Relaxed structures: In0.625Al0.1875Ga0.1875As/In0.3125Al0.6875As0.875P0.125 on InP(001)

Each layer is strained to the substrate's lattice, and an alloy is one quasirandom cell.

A superlattice of the two layers (Al20As45Ga4In24P3), relaxed in r2SCAN:
96
Lattice="8.3226 0 0 0 8.3226 0 0 0 34.8126" pbc="T T T"
Ga 4.204 4.163 0.801
In 8.286 4.191 0.771
Al 4.196 8.32 0.779
In 8.284 8.292 0.758
As 2.185 0.027 2.158
As 2.184 4.136 2.175
As 6.141 4.26 2.296
As 6.13 8.22 2.277
In 6.183 2.077 3.742
In 2.158 6.245 3.709
Al 6.172 6.244 3.742
In 2.167 2.079 3.776
As 8.233 6.244 5.066
As 8.318 2.078 5.212
As 4.256 6.251 5.302
As 4.198 2.081 5.438
Ga 4.198 4.205 6.72
In 8.289 4.207 6.704
Al 4.192 8.289 6.723
In 8.284 8.277 6.71
As 2.186 4.176 8.108
As 2.184 8.313 8.104
As 6.137 4.26 8.222
As 6.128 8.222 8.219
In 2.167 2.081 9.68
In 6.175 2.078 9.68
In 2.148 6.246 9.679
Ga 6.165 6.243 9.679
As 8.219 6.244 11.015
As 0.001 2.079 11.136
As 4.256 6.257 11.246
As 4.184 2.075 11.37
Ga 4.197 4.205 12.641
In 8.282 4.203 12.635
In 8.28 8.281 12.645
Al 4.195 8.289 12.677
As 2.187 4.198 14.025
As 6.127 4.266 14.145
As 2.174 8.287 14.055
As 6.138 8.215 14.177
In 2.151 2.094 15.57
In 6.177 2.093 15.604
Al 6.184 6.226 15.627
In 2.14 6.229 15.657
As 0.01 2.177 17.048
As 8.208 6.143 17.016
As 4.284 6.242 17.204
As 4.154 2.075 17.257
Al 8.291 4.158 18.465
In 8.285 8.32 18.494
Al 4.189 4.167 18.566
Al 4.197 8.312 18.578
As 2.039 4.194 19.804
As 6.282 4.067 19.911
As 2.153 8.292 19.917
As 6.167 0.09 20.041
In 2.054 2.11 21.4
Al 6.26 2.116 21.424
In 2.012 6.212 21.473
In 6.296 6.203 21.452
As 4.253 2.191 22.835
As 8.223 2.075 22.928
As 4.162 6.142 22.934
P 8.306 6.249 23.026
In 4.208 0.026 24.325
Al 4.175 4.145 24.297
Al 8.301 4.191 24.266
Al 8.263 8.292 24.306
As 2.079 4.154 25.616
As 6.239 4.165 25.644
As 1.971 0.001 25.721
P 6.349 8.317 25.741
Al 2.069 2.105 27.008
Al 6.257 2.061 26.977
Al 2.076 6.212 27.023
Al 6.25 6.259 26.991
As 4.171 2.071 28.339
As 8.315 2.186 28.32
As 8.305 6.138 28.35
As 4.182 6.25 28.37
Al 4.176 0.012 29.738
Al 4.184 4.148 29.718
In 8.306 0.018 29.782
Al 8.298 4.144 29.781
As 2.1 4.156 31.049
As 6.219 4.068 31.141
As 2.199 0 31.161
As 6.119 0.094 31.232
Al 6.183 2.104 32.644
In 2.142 2.11 32.684
In 2.098 6.209 32.673
In 6.224 6.218 32.662
As 8.206 2.085 34.024
P 8.321 6.236 34.085
As 4.286 2.098 34.228
As 4.166 6.228 34.277
